Relaxed point defects in B11BeSi2MgLi (Cmc21)

Each is one defect in a periodic cell, named by the atoms that it adds and removes. Nearby atoms may have rearranged, and its site needn't be the most stable one. Unless it was free, the lattice is the bulk crystal's, which may come from another functional.

B in place of one Mg atom (B67Be6Li6Mg5Si12, charge +1), loosely relaxed in r2SCAN:
96
Lattice="6.1393 0 -8.5306 -3.0696 -5.6627 -8.5306 -3.0696 5.6627 -8.5306" pbc="T T T"
B 1.446 1.988 -21.567
Be 0.002 1.014 -20.851
Si 0.006 -1.084 -20.347
B 0.971 2.392 -19.879
B 0.992 -3.289 -18.426
Mg -0.102 0.719 -18.445
B 2.063 2.378 -18.433
B 0.013 -1.78 -18.339
Si -3.064 -0.975 -18.066
B -3.052 1.102 -17.492
B -1.436 -1.965 -17.317
B 1.467 -1.995 -17.301
B 1.603 3.697 -17.348
B 1.416 -3.755 -16.724
B -1.626 1.96 -16.747
B 1.633 1.979 -16.748
Be 3.082 4.633 -16.696
Be 0.023 -1.028 -16.555
Si 0.012 1.089 -15.953
Si 3.056 -4.665 -15.805
B -0.015 -3.952 -15.729
Li -2.736 -0.764 -15.655
Li 3.169 -0.85 -15.655
B -3.054 1.703 -15.718
B 3.069 1.713 -15.735
B -0.971 -2.385 -15.628
B 0.994 -2.405 -15.624
B 2.087 3.318 -15.64
B 3.018 4.591 -14.947
B -2.069 -2.374 -14.158
B 2.078 -2.359 -14.166
B 4.056 -2.354 -14.151
B -1.004 3.281 -14.158
B -4.05 -2.336 -14.13
Mg 0.073 -0.813 -14.105
B 0.975 3.327 -14.111
B 3.071 -3.831 -14.003
B -0.002 1.783 -14.048
Si 0.007 -4.675 -13.788
Si -3.076 0.986 -13.778
Si 3.069 1.02 -13.794
B -3.062 -1.1 -13.22
B 3.07 -1.088 -13.229
B -0.001 4.564 -13.217
B -1.609 -3.689 -13.043
B 1.621 -3.679 -13.042
B -1.458 1.976 -13.038
B 1.446 1.986 -13.047
B -4.491 -1.953 -12.482
B -1.631 -1.956 -12.486
B 1.632 -1.956 -12.485
B 4.503 -1.952 -12.479
B -1.436 3.707 -12.485
B 1.428 3.703 -12.473
Be 0.001 1.023 -12.288
Si -0.002 -1.094 -11.673
B -3.06 -1.712 -11.469
B 3.065 -1.699 -11.478
B -0.006 3.944 -11.467
Li -0.034 -4.798 -11.404
B -4.041 -3.261 -11.368
B -2.074 -3.268 -11.362
B 2.094 -3.266 -11.361
Li -3.104 0.847 -11.393
Li 3.128 0.882 -11.407
B -0.985 2.379 -11.362
B 0.979 2.392 -11.358
B -0.99 -3.298 -9.888
B 0.991 -3.283 -9.889
Mg 0.051 0.806 -9.861
B -2.08 2.369 -9.9
B 2.078 2.392 -9.908
Mg -3.087 -4.746 -9.842
B -0.009 -1.788 -9.768
B -3.069 3.869 -9.828
Si -3.069 -0.991 -9.519
Si 3.059 -0.967 -9.538
B 3.058 1.109 -8.969
B -3.073 1.119 -8.948
B -1.467 -1.999 -8.76
B 1.443 -1.974 -8.768
B -1.599 3.692 -8.808
B -1.412 -3.764 -8.188
B -1.64 1.979 -8.211
B 1.63 1.969 -8.229
Be -0.015 -1.027 -8.012
Si -0.012 1.097 -7.408
B -0.987 -2.409 -7.086
B 0.981 -2.398 -7.085
Li 2.815 -0.784 -7.118
B -2.075 3.33 -7.092
Mg -0.03 -0.82 -5.573
B 0.004 1.783 -5.512
B -1.446 1.994 -4.521
Be 0.002 1.036 -3.755
Si 0.005 -1.07 -3.154

B in place of one Mg atom (B67Be6Li6Mg5Si12, charge -1, atomic moments summing to 1.2 μB), loosely relaxed in r2SCAN:
96
Lattice="6.1393 0 -8.5306 -3.0696 -5.6627 -8.5306 -3.0696 5.6627 -8.5306" pbc="T T T"
B 1.435 1.981 -21.579
Be -0.006 1.012 -20.863
Si 0.006 -1.086 -20.353
B 0.954 2.397 -19.89
B 0.99 -3.282 -18.43
B 0.01 -1.767 -18.358
Mg -0.035 0.715 -18.45
B 2.041 2.383 -18.426
Si -3.054 -0.979 -18.079
B -3.057 1.107 -17.5
B 1.591 3.7 -17.358
B -1.439 -1.962 -17.322
B 1.46 -1.987 -17.312
B -1.629 1.963 -16.751
B 1.43 -3.738 -16.742
B 1.638 1.999 -16.73
Be 3.068 4.627 -16.674
Be 0.018 -1.024 -16.568
Si 0.012 1.092 -15.959
Si 3.064 -4.652 -15.842
B -0.005 -3.948 -15.737
Li 3.118 -0.831 -15.655
B -3.065 1.706 -15.731
B 3.065 1.751 -15.733
B -0.975 -2.382 -15.637
B 0.993 -2.394 -15.634
Li -3.09 -0.859 -15.645
B 2.022 3.378 -15.594
B 3.043 4.732 -14.938
B -4.007 -2.376 -14.158
B -2.068 -2.389 -14.157
B 2.074 -2.353 -14.17
B 4.054 -2.352 -14.159
B -1.005 3.267 -14.162
B 0.932 3.278 -14.151
Mg -0.009 -0.813 -14.114
B 3.066 -3.825 -14.032
B -0.024 1.755 -14.032
Si 0.013 -4.682 -13.793
Si -3.086 0.978 -13.788
Si 3.069 1.024 -13.801
B -3.063 -1.118 -13.223
B 3.067 -1.079 -13.232
B -0.001 4.541 -13.226
B 1.624 -3.677 -13.055
B 1.437 1.979 -13.053
B -1.597 -3.708 -13.039
B -1.473 1.955 -13.032
B -4.488 -1.959 -12.497
B -1.625 -1.965 -12.487
B 1.628 -1.949 -12.495
B 4.499 -1.95 -12.486
B -1.442 3.698 -12.488
B 1.423 3.697 -12.496
Be -0.006 1.02 -12.28
Si 0 -1.092 -11.675
B -3.06 -1.723 -11.478
B 3.06 -1.689 -11.489
B -0.004 3.941 -11.484
Li 0.074 -4.794 -11.411
B -4.042 -3.263 -11.375
B -2.06 -3.277 -11.364
B 2.098 -3.264 -11.368
Li -3.174 0.864 -11.392
Li 3.076 0.897 -11.414
B -0.994 2.382 -11.361
B 0.977 2.398 -11.364
B -0.988 -3.29 -9.894
B 0.993 -3.278 -9.893
Mg -0.018 0.826 -9.852
B -2.07 2.374 -9.893
B 2.076 2.395 -9.908
Mg -3.081 -4.762 -9.842
B -0.007 -1.782 -9.771
B -3.074 3.889 -9.811
Si -3.068 -0.983 -9.528
Si 3.042 -0.969 -9.542
B -3.076 1.138 -8.969
B 3.061 1.114 -8.973
B -1.462 -1.99 -8.77
B 1.444 -1.967 -8.771
B -1.601 3.699 -8.82
B -1.43 -3.747 -8.21
B -1.651 1.998 -8.198
B 1.632 1.969 -8.23
Be -0.016 -1.023 -8.017
Si -0.015 1.099 -7.42
B -0.99 -2.398 -7.097
B 0.983 -2.396 -7.092
Li 3.254 -0.822 -7.103
B -2.024 3.392 -7.052
Mg 0.024 -0.822 -5.578
B 0.025 1.763 -5.502
B -1.437 1.986 -4.528
Be 0.009 1.025 -3.753
Si -0.002 -1.077 -3.156

B in place of one Mg atom (B67Be6Li6Mg5Si12, charge -3), loosely relaxed in r2SCAN:
96
Lattice="6.1393 0 -8.5306 -3.0696 -5.6627 -8.5306 -3.0696 5.6627 -8.5306" pbc="T T T"
B 0.04 0.008 -22.914
Be 0.005 0.974 -20.942
Si -0.001 -1.105 -20.467
B 0.981 2.392 -19.902
B 0.979 -3.265 -18.457
Mg 0.01 0.675 -18.498
B -0.01 -1.759 -18.379
B 2.069 2.391 -18.427
Si -3.071 -1.003 -18.008
B -3.067 1.105 -17.507
B -1.445 -1.984 -17.337
B 1.431 -1.956 -17.347
B 1.638 3.7 -17.27
B 1.433 -3.678 -16.794
B 1.632 1.936 -16.769
B -1.64 1.954 -16.765
Be -0.016 -1.029 -16.59
Be 3.067 4.638 -16.31
Si 3.067 -4.517 -15.955
Si -0.011 1.075 -15.995
B 0.013 -3.939 -15.755
B -3.079 1.719 -15.754
B -0.977 -2.4 -15.652
B 0.985 -2.379 -15.65
Li 3.117 -0.85 -15.668
B 3.064 1.688 -15.748
B 2.075 3.198 -15.587
Li -3.987 -0.587 -15.489
B -4.039 -2.442 -14.189
B -2.082 -2.411 -14.188
B 2.058 -2.357 -14.174
B 4.085 -2.348 -14.165
B 0.963 3.231 -14.175
B -0.995 3.25 -14.185
B 3.083 -3.842 -14.057
Mg -0.144 -0.805 -14.146
B -0.032 1.734 -14.047
Si 0.036 -4.688 -13.807
Si -3.11 0.964 -13.815
Si 3.067 0.975 -13.794
B -3.078 -1.156 -13.263
B 0.006 4.514 -13.251
B 3.079 -1.094 -13.224
B -1.591 -3.729 -13.053
B 1.61 -3.646 -13.054
B -1.482 1.936 -13.052
B 1.434 1.948 -13.053
B -4.668 2.018 -13.045
B -4.492 -2.006 -12.521
B -1.632 -1.991 -12.508
B 1.645 -1.943 -12.472
B 4.506 -1.942 -12.466
B -1.439 3.677 -12.498
B 1.409 3.664 -12.502
Be -0.019 1.004 -12.286
Si 0 -1.096 -11.699
B -3.069 -1.748 -11.511
B 3.074 -1.687 -11.468
B -0.011 3.922 -11.472
Li 0.077 -4.861 -11.403
B -4.041 -3.293 -11.383
B -2.057 -3.302 -11.377
B 2.102 -3.292 -11.385
Li 3.041 0.849 -11.397
Li -3.114 0.885 -11.425
B -1.016 2.37 -11.369
B 0.969 2.373 -11.366
Mg -3.079 -4.872 -9.854
B -0.982 -3.28 -9.924
B 0.991 -3.301 -9.911
Mg -0.062 0.821 -9.86
B -2.095 2.385 -9.893
B 2.085 2.389 -9.922
B 0.015 -1.777 -9.795
B -3.071 3.903 -9.744
Si -3.074 -0.987 -9.576
Si 3.071 -0.992 -9.475
B -3.071 1.102 -9
B 3.074 1.115 -8.978
B -1.437 -1.954 -8.813
B 1.454 -1.987 -8.795
B -1.639 3.698 -8.732
B -1.432 -3.683 -8.258
B -1.637 1.938 -8.228
B 1.644 1.958 -8.241
Be 0.02 -1.028 -8.041
Si 0.012 1.07 -7.433
B -0.978 -2.378 -7.12
B 0.982 -2.407 -7.11
B -2.075 3.19 -7.055
Li 3.98 -0.589 -6.964
Mg 0.11 -0.822 -5.59
B 0.034 1.731 -5.513
B -1.436 1.94 -4.532
Be 0.02 0.998 -3.757
Si 0.012 -1.098 -3.136

B in place of one Mg atom (B67Be6Li6Mg5Si12, charge +2, atomic moments summing to 0.6 μB), loosely relaxed in r2SCAN:
96
Lattice="6.1393 0 -8.5306 -3.0696 -5.6627 -8.5306 -3.0696 5.6627 -8.5306" pbc="T T T"
B 1.442 2.001 -21.56
Be 0.008 1.002 -20.85
Si 0.006 -1.097 -20.338
B 0.967 2.398 -19.87
B 0.992 -3.292 -18.422
Mg -0.095 0.724 -18.429
B 2.067 2.374 -18.431
B 0.013 -1.783 -18.335
Si -3.06 -0.973 -18.062
B -3.056 1.098 -17.493
B -1.435 -1.969 -17.316
B 1.467 -2 -17.299
B 1.603 3.693 -17.346
B 1.416 -3.758 -16.723
B -1.631 1.959 -16.749
B 1.635 1.973 -16.747
Be 3.081 4.633 -16.697
Be 0.025 -1.028 -16.555
Si 0.009 1.093 -15.963
Si 3.056 -4.666 -15.801
B -0.014 -3.956 -15.729
Li 3.155 -0.858 -15.66
Li -2.741 -0.768 -15.666
B -3.057 1.702 -15.721
B 3.071 1.712 -15.736
B -0.966 -2.389 -15.628
B 0.992 -2.409 -15.621
B 2.092 3.312 -15.644
B 3.012 4.59 -14.947
B -2.075 -2.368 -14.168
B 2.083 -2.355 -14.168
B 4.054 -2.351 -14.154
B -0.999 3.284 -14.167
B -4.05 -2.329 -14.138
Mg 0.061 -0.824 -14.106
B 0.002 1.774 -14.056
B 0.974 3.334 -14.118
B 3.072 -3.838 -14.008
Si 0.009 -4.683 -13.79
Si -3.075 0.977 -13.787
Si 3.068 1.008 -13.799
B -3.065 -1.091 -13.224
B 3.073 -1.082 -13.226
B -0.002 4.573 -13.221
B -1.62 -3.671 -13.041
B 1.628 -3.665 -13.035
B -1.449 1.99 -13.035
B 1.442 2.006 -13.043
B -4.484 -1.956 -12.488
B -1.64 -1.959 -12.492
B 1.643 -1.96 -12.486
B 4.5 -1.955 -12.48
B -1.427 3.704 -12.491
B 1.422 3.701 -12.479
Be 0.006 1.015 -12.288
Si -0.002 -1.103 -11.68
B -3.06 -1.693 -11.466
B 3.07 -1.685 -11.472
B -0.005 3.964 -11.466
Li -0.017 -4.791 -11.398
B -4.036 -3.253 -11.358
B -2.081 -3.259 -11.355
Li -3.104 0.851 -11.388
Li 3.118 0.885 -11.398
B -0.977 2.388 -11.354
B 2.103 -3.262 -11.347
B 0.975 2.403 -11.348
B -0.992 -3.3 -9.888
B 0.988 -3.284 -9.888
Mg 0.053 0.805 -9.854
B -2.08 2.367 -9.897
B 2.08 2.389 -9.905
Mg -3.087 -4.75 -9.837
B -0.012 -1.79 -9.769
B -3.068 3.862 -9.827
Si -3.071 -0.989 -9.519
Si 3.057 -0.967 -9.531
B 3.06 1.104 -8.968
B -3.07 1.113 -8.945
B -1.47 -2.003 -8.762
B 1.44 -1.976 -8.77
B -1.597 3.69 -8.806
B -1.415 -3.766 -8.19
B -1.638 1.977 -8.21
B 1.633 1.966 -8.228
Be -0.02 -1.027 -8.015
Si -0.009 1.094 -7.412
B -0.989 -2.411 -7.088
B 0.975 -2.399 -7.087
Li 2.815 -0.789 -7.129
B -2.08 3.328 -7.094
Mg -0.031 -0.827 -5.579
B 0.001 1.778 -5.522
B -1.443 2.013 -4.519
Be 0.002 1.027 -3.759
Si 0.005 -1.076 -3.156

B in place of one Mg atom (B67Be6Li6Mg5Si12, charge -2, atomic moments summing to 0.5 μB), loosely relaxed in r2SCAN:
96
Lattice="6.1393 0 -8.5306 -3.0696 -5.6627 -8.5306 -3.0696 5.6627 -8.5306" pbc="T T T"
B -0.895 0.48 -22.574
Be 0.053 0.989 -20.909
Si -0.012 -1.106 -20.411
B 0.988 2.404 -19.892
B 0.995 -3.283 -18.452
Mg -0.008 0.689 -18.469
B 0.004 -1.773 -18.377
B 2.081 2.365 -18.434
Si -3.064 -1.014 -18.045
B -3.086 1.099 -17.507
B -1.432 -1.971 -17.345
B 1.457 -1.977 -17.343
B 1.64 3.674 -17.296
B 1.441 -3.706 -16.771
B -1.639 1.937 -16.77
B 1.638 1.936 -16.766
Be 0.01 -1.034 -16.586
Be 3.097 4.587 -16.504
Si -0.001 1.063 -15.981
Si 3.024 -4.653 -15.892
B -0.011 -3.933 -15.764
B -0.976 -2.389 -15.658
Li 3.111 -0.834 -15.68
B -3.08 1.714 -15.748
B 3.07 1.682 -15.749
B 1.006 -2.381 -15.648
Li -3.809 -0.631 -15.645
B 2.114 3.218 -15.599
B -4.039 -2.42 -14.199
B -2.072 -2.4 -14.19
B 2.091 -2.302 -14.178
B 4.099 -2.314 -14.162
B -0.98 3.233 -14.191
B 0.983 3.237 -14.179
Mg -0.098 -0.811 -14.148
B -0.004 1.729 -14.053
B 3.141 -3.76 -14.043
Si 0.082 -4.75 -13.859
Si -3.078 0.971 -13.805
Si 3.082 0.983 -13.798
B -3.081 -1.142 -13.267
B 3.081 -1.068 -13.222
B -0.019 4.486 -13.247
B 1.673 -3.648 -13.075
B -1.453 1.913 -13.053
B 1.451 1.949 -13.057
B -1.568 -3.704 -13.047
B -4.637 2.031 -13.037
B -4.499 -1.989 -12.53
B -1.634 -1.977 -12.511
B 1.653 -1.944 -12.487
B 4.52 -1.938 -12.472
B -1.439 3.64 -12.495
B 1.411 3.656 -12.502
Be 0.007 0.987 -12.291
Si 0.004 -1.116 -11.696
B -3.071 -1.737 -11.507
B 3.081 -1.701 -11.464
B -0.014 3.909 -11.485
Li -0.175 -4.845 -11.418
B -4.038 -3.285 -11.389
B -2.076 -3.284 -11.365
B 2.119 -3.286 -11.38
Li -3.034 0.84 -11.412
Li 3.063 0.849 -11.401
B -1.003 2.334 -11.374
B 0.978 2.363 -11.37
B -1.011 -3.291 -9.894
B 0.988 -3.309 -9.913
Mg -0.005 0.802 -9.856
B -2.089 2.338 -9.905
B 2.089 2.385 -9.925
Mg -3.084 -4.852 -9.816
B 0.005 -1.795 -9.785
B -3.054 3.864 -9.771
Si -3.064 -0.996 -9.561
Si 3.066 -1.003 -9.483
B -3.072 1.084 -8.987
B 3.073 1.11 -8.978
B -1.443 -1.959 -8.784
B 1.454 -2.006 -8.792
B -1.62 3.647 -8.778
B 1.641 1.974 -8.251
B -1.459 -3.692 -8.199
B -1.632 1.927 -8.228
Be 0.031 -1.032 -8.032
Si 0.023 1.074 -7.441
B -0.964 -2.369 -7.104
B 0.993 -2.425 -7.11
B -2.09 3.215 -7.073
Li 3.947 -0.605 -7.038
Mg 0.238 -0.798 -5.597
B 0.048 1.745 -5.521
B -1.423 1.946 -4.538
Be 0.033 1.005 -3.757
Si 0.021 -1.102 -3.146

B in place of one Be atom (B177Be15Li16Mg16Si32, charge +1), relaxed in r2SCAN:
256
Lattice="0 11.3254 8.5306 0 11.3254 -8.5306 -12.2785 0 8.5306" pbc="T T T"
Si 0 12.411 -7.42
B 0 13.094 -5.518
Si -3.069 12.302 -5.278
B -3.064 10.205 -4.702
B 0 15.872 -4.717
B -1.61 7.621 -4.505
B -1.454 13.292 -4.528
B -1.629 9.358 -3.952
B -1.439 15.025 -3.975
Be -0.001 12.354 -3.767
Si -6.139 10.238 -3.148
Si 0 10.259 -3.145
B -0.001 15.273 -2.963
Li 0 6.539 -2.878
B -3.069 9.607 -2.945
Li -3.088 12.198 -2.885
B -0.996 13.721 -2.851
Li 0.001 17.859 -2.869
B -4.059 8.052 -2.827
B -2.076 8.059 -2.817
B -5.152 13.718 -2.834
B -5.155 8.053 -1.371
B -0.98 8.072 -1.361
Mg -0.004 12.189 -1.358
B -4.063 13.713 -1.378
B -2.084 13.705 -1.386
B -0.99 19.377 -1.37
Mg -3.111 6.459 -1.322
Mg -6.161 12.147 -1.32
Mg -3.069 17.807 -1.317
B -6.142 9.559 -1.241
B -0.001 9.591 -1.225
B -3.064 15.211 -1.245
B -0.001 20.879 -1.234
Si -0.001 4.688 -1.02
Si -9.21 10.349 -1.005
Si -3.073 10.358 -0.999
Si -0.001 16.001 -1.012
B -3.081 12.434 -0.453
B -6.142 6.78 -0.44
B 0 6.802 -0.439
B -9.21 12.445 -0.444
B -0.001 18.101 -0.44
B -1.617 3.701 -0.259
B -7.757 15.028 -0.255
B -4.516 15.021 -0.251
B -1.607 14.996 -0.255
B -7.596 9.361 -0.249
B -4.691 9.358 -0.247
B -1.442 9.406 -0.235
B -1.454 20.685 -0.246
B -1.63 1.968 0.295
B -7.58 7.625 0.303
B -4.705 7.631 0.303
B -1.433 7.65 0.304
B -1.634 13.244 0.285
B -7.773 13.295 0.298
B -4.509 13.286 0.296
B -1.436 18.951 0.303
Be -3.064 4.647 0.508
B 0.001 10.212 0.5
Be -6.144 10.305 0.515
Be -3.05 15.951 0.514
Be 0.001 21.628 0.516
Si -3.064 6.76 1.109
Si 0 12.302 1.081
Si -6.143 12.413 1.113
Si -3.063 18.065 1.119
B -3.067 1.717 1.307
B -6.142 7.375 1.315
B 0.001 7.387 1.311
B -9.21 13.043 1.307
B -3.073 13.021 1.306
B -6.135 18.7 1.315
B 0.001 18.698 1.313
B -4.058 3.273 1.429
B -2.077 3.272 1.425
Li -6.138 4.789 1.394
B -11.29 8.928 1.436
B -7.134 8.929 1.435
B -5.16 8.931 1.437
B -0.978 8.957 1.431
Li -9.21 10.449 1.394
Li -3.278 10.493 1.401
B -10.201 14.598 1.426
B -8.22 14.599 1.428
B -4.053 14.582 1.429
B -2.064 14.558 1.421
Li -6.122 16.114 1.394
B -0.987 20.253 1.437
B -7.131 3.267 2.889
B -5.149 3.27 2.891
B -0.989 3.274 2.883
Mg -9.213 4.829 2.942
Mg -3.071 4.844 2.945
B -10.206 8.93 2.9
B -8.228 8.929 2.899
B -4.067 8.936 2.895
B -2.081 8.962 2.894
Mg -12.275 10.508 2.942
B -11.29 14.599 2.884
B -7.129 14.596 2.889
B -5.147 14.591 2.891
B -0.98 14.55 2.872
Mg -9.202 16.169 2.945
Mg -3.06 16.154 2.942
B -4.05 20.255 2.898
B -2.072 20.255 2.901
B -6.137 1.765 3.022
B -9.215 7.425 3.03
B -3.062 7.442 3.017
Mg -6.176 10.508 2.952
B 0 13.027 3.02
B -6.14 13.091 3.022
B -3.062 18.75 3.031
Si -6.141 6.636 3.26
Si 0 6.647 3.257
Si -9.21 12.303 3.253
Si -3.08 12.295 3.262
Si -6.137 17.962 3.26
Si 0 17.951 3.253
B -6.139 4.542 3.82
B -9.213 10.205 3.828
B -3.078 10.212 3.825
B 0 15.838 3.8
B -6.138 15.868 3.82
B -7.589 1.963 4.014
B -4.686 1.962 4.013
B -10.668 7.622 4.024
B -7.761 7.62 4.021
B -4.52 7.627 4.012
B -1.615 7.637 4.008
B -10.825 13.29 4.003
B -7.592 13.288 4.012
B -4.689 13.286 4.014
B -1.453 13.26 4.01
B -4.517 18.947 4.02
B -7.758 18.951 4.012
B -1.437 14.997 4.547
B -7.577 3.695 4.562
B -4.702 3.695 4.564
B -10.651 9.359 4.577
B -7.776 9.354 4.572
B -4.511 9.358 4.568
B -1.633 9.366 4.57
B -10.842 15.024 4.557
B -7.577 15.022 4.563
B -4.702 15.019 4.563
B -7.769 20.683 4.568
B -4.504 20.68 4.572
Be -6.14 1.019 4.778
Be -9.218 6.677 4.785
Be -3.065 6.686 4.774
Be -6.141 12.344 4.778
Be -0.001 12.327 4.789
Be -9.215 18.012 4.773
Be -3.062 18.003 4.785
Si -9.216 4.566 5.37
Si -3.068 4.577 5.376
Si -6.14 10.238 5.383
Si 0 10.236 5.401
Si -9.211 15.902 5.376
Si -3.063 15.891 5.37
B -6.14 3.947 5.574
B -9.211 9.607 5.586
B -3.072 9.612 5.579
Li -9.192 12.197 5.646
B -6.14 15.273 5.574
B -0.001 15.258 5.558
B -9.207 20.938 5.579
B -7.129 2.394 5.695
Li -6.131 6.531 5.659
B -10.204 8.06 5.712
B -8.22 8.052 5.704
B -4.056 8.056 5.697
B -2.079 8.058 5.697
Li -3.076 12.193 5.661
B -11.284 13.72 5.681
B -7.128 13.718 5.695
B -5.15 13.719 5.696
B -0.992 13.708 5.691
Li -6.148 17.857 5.659
B -10.2 19.384 5.695
B -8.223 19.381 5.698
B -10.197 13.704 7.146
B -10.2 2.39 7.154
B -8.221 2.393 7.155
Mg -9.174 6.459 7.207
B -11.3 8.072 7.168
B -7.126 8.054 7.161
B -5.149 8.053 7.159
Mg -6.122 12.147 7.211
Mg -0.002 12.142 7.216
B -8.218 13.713 7.152
B -4.059 13.718 7.155
B -2.081 13.715 7.153
Mg -9.213 17.807 7.213
B -11.29 19.377 7.16
B -7.132 19.379 7.16
B -9.211 3.895 7.281
B -6.138 9.559 7.29
B -9.217 15.21 7.286
B -3.07 15.22 7.281
Si -6.134 4.686 7.523
Si -3.07 10.348 7.525
Si -9.208 10.359 7.53
Si -6.146 16.011 7.523
B -6.138 6.78 8.09
B -9.199 12.434 8.079
B -3.069 12.444 8.086
B -10.663 3.702 8.272
B -10.837 9.405 8.296
B -7.589 9.359 8.284
B -4.684 9.36 8.282
B -10.673 14.997 8.276
B -7.764 15.02 8.279
B -4.523 15.029 8.276
B -10.826 20.684 8.284
B -10.647 1.968 8.827
B -7.572 7.631 8.834
B -4.698 7.624 8.834
B -10.844 7.651 8.834
B -10.644 13.245 8.818
B -7.768 13.286 8.826
B -4.504 13.295 8.828
B -10.841 18.951 8.833
Be -9.214 4.647 9.038
Be -6.133 10.305 9.047
Be -9.227 15.951 9.045
Si -9.213 6.761 9.64
Si -6.135 12.413 9.644
Si -9.215 18.066 9.649
B -9.204 13.023 9.837
Li -12.269 4.779 9.916
Li -3.049 10.448 9.925
Li -8.956 10.511 9.929
Li -12.269 16.103 9.92
B -7.116 8.931 9.969
B -5.143 8.928 9.965
B -11.299 8.957 9.96
B -10.213 14.559 9.953
B -8.224 14.582 9.959
B -8.212 8.936 11.427
B -10.197 8.964 11.422
B -11.299 14.549 11.404
B -9.215 7.443 11.547
Mg -12.274 10.482 11.519
Mg -6.091 10.508 11.483
Si -9.199 12.296 11.794
B -9.2 10.213 12.355
B -10.663 7.639 12.538
B -10.825 13.259 12.542
B -10.646 9.367 13.099
B -10.844 14.996 13.078
Li -9.201 12.193 14.192
B -11.287 13.707 14.223
